Relaxed structures: amorphous Ta40La31Hf29 oxide

A learned potential made each cell by melting and quenching, and DFT then relaxed it at 0 K.

A cell of the glass, with its volume free (Hf10La11O69Ta13), relaxed in r2SCAN+rVV10:
103
Lattice="11.4173 0 0 0 11.4173 0 0 0 11.4173" pbc="T T T"
O 0.888 10.253 0.017
O 11.103 4.008 0.159
O 4.758 4.318 0.487
O 2.475 5.874 0.682
O 5.104 0.695 0.818
O 4.078 8.597 0.792
O 9.816 8.844 0.812
Hf 1.531 0.895 0.901
O 6.28 6.964 0.928
Hf 1.326 4.356 1.216
O 8.919 5.52 1.325
Hf 8.169 7.507 1.271
La 6.25 2.778 1.494
Ta 6.423 10.864 1.643
Ta 11.17 9.765 1.718
O 11.146 0.317 1.757
O 1.972 2.592 1.952
O 1.158 8.494 1.956
O 7.52 9.306 2.032
O 7.559 0.823 2.056
La 4.527 6.17 2.108
O 2.464 0.117 2.518
O 8.646 3.249 2.666
O 6.365 4.653 2.932
O 0.652 4.966 2.993
La 3.355 9.436 3.003
O 5.418 10.585 3.154
O 8.285 6.849 3.345
La 9.492 1.092 3.446
O 10.572 9.657 3.441
O 4.791 2.403 3.537
O 5.101 7.831 3.546
Ta 8.313 4.895 3.58
Hf 2.88 1.746 3.773
La 0.207 7.286 4.037
O 0.334 1.791 4.289
O 2.486 7.726 4.367
La 6.982 8.973 4.358
O 2.472 3.46 4.633
O 4.332 5.493 4.597
O 7.929 11.131 4.595
Hf 5.405 3.917 4.746
O 9.945 4.707 4.659
Hf 0.564 3.831 4.782
O 7.363 4.412 5.208
O 2.602 0.678 5.444
Hf 4.219 7.364 5.391
O 4.557 9.35 5.585
O 8.688 1.939 5.749
O 10.28 8.027 5.672
O 1.082 5.593 5.808
O 6.358 7.256 6.019
Hf 0.647 0.82 6.129
O 10.187 11.293 6.234
Ta 8.072 0.288 6.394
O 1.061 10.159 6.4
O 4.913 3.141 6.513
O 0.113 2.867 6.641
O 7.886 9.569 6.722
O 6.297 0.776 6.904
La 9.109 3.978 6.931
Hf 10.706 9.414 6.941
O 3.109 7.296 7.13
La 3.417 10.394 7.177
Ta 7.531 7.759 7.404
Ta 1.574 6.29 7.465
O 8.604 6.193 7.559
O 0.414 7.722 7.912
Ta 5.519 2.265 8.035
O 1.368 0.903 8.098
O 7.294 2.977 8.218
O 11.147 5.253 8.17
O 8.532 0.438 8.411
O 9.356 8.395 8.422
O 4.225 0.877 8.614
O 6.331 7.899 8.747
O 2.295 5.201 8.83
O 10.843 10.396 8.929
Ta 10.275 6.754 8.977
La 0.732 3.124 9.097
O 2.087 9.645 9.088
O 4.685 3.665 9.185
O 9.704 3.076 9.464
O 4.588 9.758 9.571
Ta 1.011 11.088 9.58
Ta 8.236 1.807 9.721
O 6.276 1.329 9.889
O 9.004 5.699 10.035
La 8.829 9.991 10.201
Ta 4.759 0.039 10.347
O 4.274 6.637 10.257
Ta 3.747 4.762 10.38
O 11.286 7.11 10.459
O 0.5 1.319 10.596
Hf 5.664 8.159 10.713
O 7.767 8.078 10.805
O 2.918 0.299 10.866
O 2.293 3.564 10.866
La 2.136 8.074 10.972
O 8.824 0.698 11.059
O 7.777 3.267 11.172
O 6.339 10.226 11.161
Ta 9.279 4.387 11.271

A cell of the glass, with its volume free (Hf9La10O68Ta14), relaxed in r2SCAN+rVV10:
101
Lattice="10.9975 0 0 0 10.9975 0 0 0 10.9975" pbc="T T T"
Ta 7.367 3.795 0.049
O 9.325 4.463 0.172
Ta 10.547 2.87 0.27
Ta 7.007 9.637 0.636
O 10.582 1.007 0.807
O 8.903 9.371 0.798
O 2.469 8.337 0.938
Hf 1.184 6.741 1.013
O 5.977 2.757 1.068
O 0.492 4.419 1.467
O 4.057 1.283 1.604
O 5.093 9.241 1.608
O 7.425 4.855 1.709
O 6.804 0.2 1.775
O 3.349 4.049 1.812
O 4.827 6.697 1.76
O 9.929 6.705 1.809
Hf 5.242 4.759 1.927
O 9.614 2.794 2.141
La 2.924 10.405 2.205
O 7.437 8.081 2.287
O 0.279 8.851 2.255
Hf 9.475 4.842 2.414
Ta 9.412 8.447 2.545
Ta 5.723 1.476 2.674
Ta 10.194 1.018 2.853
O 1.679 6.388 2.994
O 0.984 0.714 3.062
Ta 5.672 8.05 3.082
Hf 1.856 4.427 3.18
O 9.236 10.419 3.264
O 5.541 3.461 3.477
O 4.738 0.345 3.874
O 7.185 1.764 3.956
O 10.879 4.569 3.985
O 3.889 8.175 4.045
O 8.323 4.699 4.182
O 5.821 6.39 4.167
O 9.555 7.847 4.313
O 6.294 9.24 4.42
O 3.459 5.01 4.5
O 10.086 1.75 4.578
La 1.045 8.178 4.628
O 2.466 10.134 4.63
O 2.093 3.022 4.744
Ta 6.88 3.626 4.996
Ta 4.144 6.642 5.44
Hf 4.401 9.927 5.379
La 8.069 0.213 5.529
Hf 9.864 3.809 5.587
La 1.252 0.867 5.721
La 7.892 6.929 5.839
O 10.95 9.871 5.894
O 8.178 2.741 6.031
O 5.345 2.866 5.971
Ta 3.443 3.568 6.022
O 2.417 7.086 6.132
O 6.712 4.948 6.375
O 5.129 7.998 6.373
O 3.437 1.706 6.541
O 5.775 10.989 6.547
O 9.474 5.349 6.71
O 0.082 2.839 6.817
O 4.35 5.297 6.807
O 8.312 9.137 6.956
O 3.378 10.047 7.153
O 9.551 0.508 7.357
O 2.372 3.98 7.545
Ta 5.262 1.625 7.622
O 10.575 7.635 7.626
Ta 10.124 9.479 7.576
O 7.077 1.541 8.131
O 7.18 6.845 8.169
O 1.725 1.298 8.362
Hf 5.814 5.283 8.412
La 5.964 8.902 8.414
Ta 0.906 3.058 8.494
La 1.884 6.724 8.526
O 4.968 3.303 8.564
O 1.059 9.62 8.598
O 0.409 4.899 8.913
Ta 2.726 10.569 8.918
O 4.39 0.758 9.076
La 9.382 6.045 9.058
O 4.547 6.707 9.067
Hf 8.632 0.916 9.159
O 7.528 4.434 9.262
O 10.177 2.402 9.356
O 9.557 10.073 9.365
O 3.751 9.07 9.64
O 7.102 10.59 10.026
O 0.179 7.372 10.385
O 1.34 2.916 10.515
O 6.24 8.161 10.661
O 2.257 0.027 10.757
O 8.277 2.129 10.842
La 3.741 2.608 10.775
O 5.523 4.757 10.824
O 2.63 6.108 10.765
La 0.236 9.757 10.91
Hf 4.167 7.539 10.979

A cell of the glass, with its volume free (Hf10La11O69Ta13), relaxed in r2SCAN+rVV10:
103
Lattice="11.3282 0 0 0 11.3282 0 0 0 11.3282" pbc="T T T"
O 8.651 10.654 0.025
La 2.964 4.284 0.588
La 7.921 8.494 0.557
O 8.778 4.069 0.79
La 2.577 0.326 1.006
Ta 7.15 5.027 0.961
O 0.065 7.675 1.181
O 5.378 8.507 1.207
O 2.371 9.042 1.39
O 0.409 4.35 1.486
La 9.637 0.317 1.877
O 1.944 2.413 1.864
O 4.62 11.142 1.922
La 6.068 1.605 1.979
O 5.599 4.451 2.011
O 7.867 6.365 2.022
O 0.554 10.964 1.967
Ta 0.59 9.1 2.314
O 7.152 10.708 2.284
La 10.137 5.841 2.374
O 9.927 9.364 2.536
Ta 5.586 9.67 2.666
O 8.17 2.062 2.788
O 2.798 4.641 2.95
O 10.749 2.379 3.249
O 4.239 2.474 3.19
Ta 1.056 3.423 3.197
O 2.706 0.03 3.73
O 6.887 8.518 3.653
Ta 4.525 4.441 3.801
O 0.942 8.34 3.989
O 0.488 5.156 4.118
O 4.437 9.096 4.134
O 10.016 7.088 4.192
Ta 9.143 2.148 4.442
O 9.067 4.303 4.362
O 4.622 6.171 4.434
O 6.264 3.965 4.507
Ta 3.559 1.355 4.607
O 8.888 0.268 4.677
O 5.269 0.542 4.689
O 1.726 2.413 4.697
La 8.97 9.06 4.814
Hf 5.64 7.781 5.18
Ta 0.103 6.673 5.449
La 2.41 9.581 5.442
Ta 7.662 4.669 5.517
O 7.289 6.49 5.491
O 0.469 10.871 5.502
O 3.965 3.498 5.557
O 7.807 2.473 5.841
O 10.45 2.317 5.915
O 6.787 9.141 6.244
Hf 0.794 1.257 6.256
O 1.697 7.362 6.304
La 6.693 0.333 6.415
O 2.89 0.808 6.465
O 10.224 7.786 6.524
O 11.094 5.261 6.727
O 4.39 8.007 6.825
O 8.099 4.587 7.371
O 1.515 3.182 7.514
Hf 3.485 3.539 7.46
La 9.161 2.5 7.869
O 2.314 9.601 7.918
O 4.997 10.675 7.897
O 0.017 0.877 8.07
O 2.715 5.41 8.054
Hf 2.677 7.606 8.14
O 7.722 10.394 8.134
La 9.13 6.601 8.228
Hf 6.048 8.936 8.192
Ta 0.79 4.802 8.374
O 6.771 7.012 8.398
O 6.864 1.64 8.595
O 4.073 1.911 8.593
O 5.026 4.231 8.638
Hf 3.25 11.173 8.729
O 0.434 6.691 8.753
O 10.369 4.099 9.043
O 4.503 7.819 9.302
O 9.28 0.803 9.462
Hf 5.537 5.985 9.646
Ta 5.525 2.509 9.813
Ta 11.247 0.422 9.913
Ta 7.601 11.232 9.878
O 1.816 0.762 9.977
O 9.397 8.112 9.979
O 1.278 4.237 10.202
O 2.062 7.852 10.152
O 6.593 9.556 10.162
Hf 11.296 7.767 10.485
O 0.018 9.975 10.467
O 3.702 10.246 10.45
O 6.369 4.049 10.646
O 6.49 1.15 10.95
O 10.43 5.918 11.02
O 7.014 6.411 10.962
Hf 10.713 3.946 11.115
O 4.172 6.195 11.173
Hf 3.684 8.375 11.246
O 10.871 1.778 11.25
O 4.269 2.383 11.256

A cell of the glass, with its volume free (Hf10La10O70Ta14), relaxed in r2SCAN+rVV10:
104
Lattice="11.162 0 0 0 11.162 0 0 0 11.162" pbc="T T T"
O 0.7 2.368 0.021
O 2.778 5.771 0.224
La 5.808 0.565 0.47
O 8.743 5.641 0.486
O 5.839 7.119 0.495
O 6.529 9.629 0.527
La 2.937 3.257 0.688
La 10.082 3.848 1.008
Ta 2.22 9.817 0.971
O 7.425 3.335 1.094
O 0.022 6.872 1.073
O 9.69 9.078 1.212
O 3.745 10.835 1.371
Ta 9.226 7.159 1.5
O 3.041 8.219 1.46
O 4.975 2.352 1.936
O 0.99 4.292 1.923
O 1.067 10.221 2.338
La 10.172 11.09 2.306
La 5.427 8.508 2.433
O 2.096 2.009 2.608
O 7.673 7.39 2.617
La 1.822 6.411 2.725
Ta 6.48 3.224 2.756
O 9.67 5.87 2.867
O 5.912 10.921 3.034
O 10.527 2.401 3.242
O 6.061 5.1 3.209
O 7.466 1.663 3.331
O 3.049 4.309 3.535
La 3.728 0.835 3.629
Ta 1.122 3.298 3.705
O 4.148 6.781 3.793
O 8.103 3.92 4.03
Hf 7.981 5.965 4.047
O 3.617 9.603 3.956
O 8.974 0.088 4.304
O 5.187 2.947 4.415
O 0.673 4.994 4.481
Ta 4.451 5.102 4.532
O 7.116 9.21 4.489
Ta 7.016 11.114 4.566
O 1.456 7.675 4.674
Hf 9.087 2.289 4.758
O 9.23 7.033 5.249
Ta 2.568 9.01 5.343
O 1.453 10.553 5.34
O 1.425 2.393 5.363
O 5.26 0.524 5.534
O 6.819 6.739 5.626
O 7.552 1.672 5.984
O 5.759 4.666 6.032
O 3.273 5.547 6.046
O 9.908 3.478 6.112
Hf 7.877 8.369 6.202
La 11.156 6.341 6.253
O 10.481 0.826 6.388
Hf 5.777 2.683 6.393
O 9.777 9.205 6.471
O 4.13 9.064 6.637
O 7.1 10.353 6.663
Ta 0.055 10.265 6.774
Hf 0.269 2.647 7.057
O 3.837 3.105 7.096
O 1.367 8.737 7.067
Ta 5.209 10.58 7.286
O 1.095 4.459 7.406
Hf 6.638 5.772 7.554
O 3.363 0.021 7.807
Ta 2.957 4.956 7.849
O 8.796 5.772 7.772
O 5.459 1.315 7.946
O 6.981 7.836 7.961
O 6.695 3.626 8.14
La 8.307 0.813 8.301
O 1.604 1.618 8.393
O 4.727 5.629 8.42
Ta 3.551 1.848 8.591
O 11.094 10.415 8.679
O 10.341 1.939 8.778
O 2.219 6.52 8.75
La 2.782 9.085 8.897
O 5.651 10.157 9.05
O 2.929 3.671 9.328
O 10.565 7.416 9.251
O 8.356 9.928 9.393
Ta 9.153 5.949 9.631
O 7.019 5.754 9.653
O 4.595 7.958 9.665
O 8.812 3.943 9.921
Ta 0.438 1.018 9.963
O 7.142 1.766 10.078
Ta 6.955 3.658 10.124
Hf 6.591 8.508 10.051
O 10.907 5.122 10.159
Hf 9.984 9.23 10.249
O 4.074 1.584 10.342
Hf 4.635 6.107 10.529
Hf 1.04 6.583 10.483
O 1.944 11.019 10.502
O 8.547 7.713 10.614
O 1.186 8.67 10.692
O 5.244 4.18 10.896
O 10.272 0.082 11.025

A cell of the glass, with its volume free (Hf10La10O70Ta14), relaxed in r2SCAN+rVV10:
104
Lattice="11.1283 0 0 0 11.1283 0 0 0 11.1283" pbc="T T T"
O 0.171 5.784 0.09
Ta 3.686 9.901 0.149
O 8.789 10.981 0.062
Hf 9.461 1.719 0.245
O 4.371 0.438 0.639
La 2.317 1.732 0.894
La 6.685 11.102 0.961
O 2.54 4.327 1.073
O 2.096 10.024 1.121
O 5.462 3.894 1.235
Hf 5.859 7.414 1.234
O 7.851 6.759 1.308
O 10.196 8.238 1.36
O 11.119 1.311 1.489
O 1.792 7.133 1.477
O 10.334 3.958 1.645
O 4.163 8.692 1.795
Hf 0.888 5.203 1.947
La 7.9 4.321 2.206
O 8.767 1.919 2.307
O 4.589 6.309 2.356
O 3.974 2.228 2.523
Ta 8.864 7.636 2.705
La 0.43 10.043 2.735
Hf 4.117 4.254 2.763
O 6.902 8.399 2.825
Ta 2.988 7.469 2.901
Ta 10.64 2.571 3.013
O 2.065 0.607 3.149
O 1.183 3.39 3.117
O 10.452 6.245 3.163
O 6.689 10.913 3.184
O 2.54 5.603 3.56
O 6.017 4.484 3.663
O 9.314 9.207 3.682
O 8.162 6.216 3.942
O 1.468 8.151 3.909
O 9.521 3.787 4.133
Ta 3.388 1.337 4.191
Hf 5.81 9.461 4.288
O 10.798 1.167 4.383
O 4.024 8.322 4.447
La 8.466 0.362 4.482
O 4.514 11.048 4.546
O 3.561 3.369 4.636
Ta 9.97 5.486 4.98
Hf 6.547 5.536 5.218
O 0.806 10.069 5.239
O 6.251 7.576 5.441
O 7.724 2.184 5.487
O 0.457 4.773 5.566
O 10.39 7.34 5.649
Hf 2.484 4.745 5.652
O 2.382 1.266 5.848
O 6.986 10.098 5.845
O 4.524 5.679 5.868
Ta 0.928 8.292 5.962
O 2.162 6.743 6.069
Ta 0.399 0.612 6.233
O 8.51 5.594 6.29
Hf 4.071 7.632 6.4
O 6.243 4.001 6.478
O 9.807 11.117 6.633
La 8.141 8.08 6.717
O 5.467 1.388 7.132
O 0.464 2.324 7.126
O 2.524 8.887 7.111
Ta 7.406 2.492 7.248
O 5.079 9.086 7.39
O 3.13 4.081 7.453
O 0.077 8.773 7.635
O 9.127 3.113 7.742
Ta 6.095 10.792 7.787
O 1.224 11.022 7.84
Hf 5.076 4.858 7.92
O 6.633 6.537 8.077
O 7.685 0.77 8.193
La 3.125 1.588 8.158
O 4.079 6.624 8.278
O 0.114 4.795 8.638
O 7.28 9.267 8.615
Ta 10.972 2.935 8.842
O 6.766 3.764 8.76
Ta 1.74 9.364 8.894
La 9.532 10.352 9.01
La 8.781 5.267 9.063
Hf 5.515 7.948 9.227
O 5.079 11.006 9.282
O 1.369 7.435 9.53
O 10.546 1.173 9.703
O 1.617 2.79 9.716
O 4.451 3.788 9.651
O 9.516 7.519 9.653
O 3.523 8.694 9.726
La 2.246 5.215 9.782
O 2.529 10.921 9.897
O 0.267 9.501 10.247
O 9.668 3.408 10.263
O 5.448 6.512 10.635
Ta 6.17 3.586 10.672
Ta 10.978 7.62 10.766
O 7.539 4.771 10.992
O 7.237 2.081 11.095
O 5.752 9.072 11.08

A cell of the glass, with its volume free (Hf10La11O69Ta13), relaxed in r2SCAN+rVV10:
103
Lattice="11.4558 0 0 0 11.4558 0 0 0 11.4558" pbc="T T T"
O 5.69 2.665 0.212
O 6.786 9.586 0.185
O 0.093 2.182 0.348
O 3.472 7.74 0.313
O 0.077 9.816 0.326
O 4.298 10.537 0.312
Ta 8.474 4.829 0.359
Hf 0.002 5.478 0.525
O 8.494 2.911 0.655
O 9.474 6.504 0.673
Hf 1.532 8.537 0.678
Ta 5.102 8.874 0.808
O 3.192 2.634 1.239
O 6.652 0.581 1.491
O 9.464 0.623 1.493
Hf 2.838 0.038 1.594
Ta 10.158 2.311 1.555
Ta 3.533 4.592 1.648
O 10.197 4.396 1.707
O 9.373 8.803 1.741
O 1.565 4.731 1.779
O 0.643 7.075 1.903
O 7.452 5.311 2.031
O 2.489 9.622 2.039
Hf 5.471 1.948 2.138
La 7.989 10.411 2.485
O 1.161 0.564 2.552
O 5.053 4.014 2.608
O 5.544 8.796 2.581
O 3.43 6.141 2.777
O 4.182 0.667 2.988
La 9.314 6.907 3.12
O 10.688 2.325 3.407
Ta 1.438 6.058 3.511
O 6.77 2.523 3.632
Ta 6.941 4.398 3.65
Ta 0.113 0.582 4.075
O 9.671 0.08 4.229
O 11.107 6.041 4.235
O 8.147 8.622 4.216
O 8.619 4.599 4.371
La 4.427 7.798 4.511
O 7.088 11.39 4.488
O 1.693 4.551 4.579
O 2.088 7.327 4.733
O 0.411 10.298 4.793
O 5.945 5.442 4.863
La 10.787 3.851 5.274
O 0.899 1.565 5.422
O 3.34 9.812 5.474
La 5.006 11.398 5.508
Ta 8.439 0.367 5.67
O 5.983 9.119 5.737
Ta 7.792 8.637 6.08
O 9.338 2.021 6.19
O 8.784 7.035 6.222
Hf 1.581 9.815 6.274
O 4.283 6.673 6.587
O 3.836 3.857 6.69
La 2.112 5.876 6.74
O 8.739 10.221 6.657
O 7.079 1.254 6.786
Hf 5.332 5.034 6.831
O 0.847 3.961 7.222
O 1.202 8.127 7.204
La 2.353 2.079 7.321
O 7.198 4.324 7.346
O 4.087 0.549 7.444
Ta 8.148 2.624 7.757
O 9.652 3.972 7.779
O 1.513 11.03 7.836
O 7.079 8.008 7.902
La 8.709 6.178 8.342
O 11.255 6.123 8.496
O 5.064 5.254 8.938
Hf 11.309 4.035 8.972
O 9.06 1.701 9.105
O 6.516 2.485 9.084
O 2.392 6.57 9.085
Ta 0.729 7.805 9.06
O 10.756 9.008 9.137
O 0.842 2.196 9.228
O 4.705 8.522 9.189
O 6.346 10.574 9.286
La 3.717 10.696 9.32
O 3.655 2.811 9.727
Ta 6.662 8.759 9.655
La 11.349 11.283 9.924
Hf 4.105 6.744 10.028
O 1.901 9.071 10.041
Ta 5.409 3.603 10.081
O 8.361 7.856 10.062
O 9.955 4.685 10.474
O 7.111 4.805 10.536
O 1.136 4.448 10.605
O 9.205 10.52 10.669
La 7.54 0.676 10.774
Hf 1.987 2.556 10.944
O 0.175 7.262 10.93
O 5.864 7.441 11.04
O 2.192 0.524 11.094
Hf 9.803 8.679 11.273
O 4.168 5.053 11.403
